Relaxed crystal structures

SiAsS (P-1), relaxed in r2SCAN+D4:
{"group": "P-1", "cell": {"a": 4.414, "b": 5.839, "c": 6.108, "alpha": 66.07, "beta": 78.36, "gamma": 89.91}, "sites": [["Si", "2i", 0.0005, 0.2602, 0.4988], ["As", "2i", 0.3999, 0.0796, 0.3094], ["S", "2i", 0.1293, 0.3918, 0.7524]]}

Ge3AsP2 (C2/m), relaxed in r2SCAN+D4:
{"group": "C2/m", "cell": {"a": 15.902, "b": 3.673, "c": 9.49, "beta": 104.06}, "sites": [["Ge", "4i", 0.0684, 0, 0.0935], ["Ge", "4i", 0.2591, 0, 0.7116], ["Ge", "4i", 0.3695, 0, 0.5706], ["As", "4i", 0.0328, 0, 0.3346], ["P", "4i", 0.3358, 0, 0.3169], ["P", "4i", 0.347, 0, 0.9476]]}
